Relaxed structures: MgSc2N

In MgSc2N, every Sc atom was replaced by Y or Lu. Each began in the structure of MgSc2N, and the atoms and the lattice relaxed within its symmetry.

MgLu2N (P63/mmc), relaxed in PBEsol:
{"group": "P6_3/mmc", "cell": {"a": 3.342, "c": 16.196}, "sites": [["Lu", "4f", "1/3", "2/3", 0.5797], ["Mg", "2c", "1/3", "2/3", 0.25], ["N", "2a", 0, 0, 0]]}

MgLu2N (P63/mmc), held on the lattice of MgSc2N, relaxed in r2SCAN:
{"group": "P6_3/mmc", "cell": {"a": 3.231, "c": 15.791}, "sites": [["Lu", "4f", "1/3", "2/3", 0.5832], ["Mg", "2c", "1/3", "2/3", 0.25], ["N", "2a", 0, 0, 0]]}

MgLu2N (P63/mmc), held on the lattice of MgSc2N, relaxed in PBEsol:
{"group": "P6_3/mmc", "cell": {"a": 3.203, "c": 15.707}, "sites": [["Lu", "4f", "1/3", "2/3", 0.583], ["Mg", "2c", "1/3", "2/3", 0.25], ["N", "2a", 0, 0, 0]]}
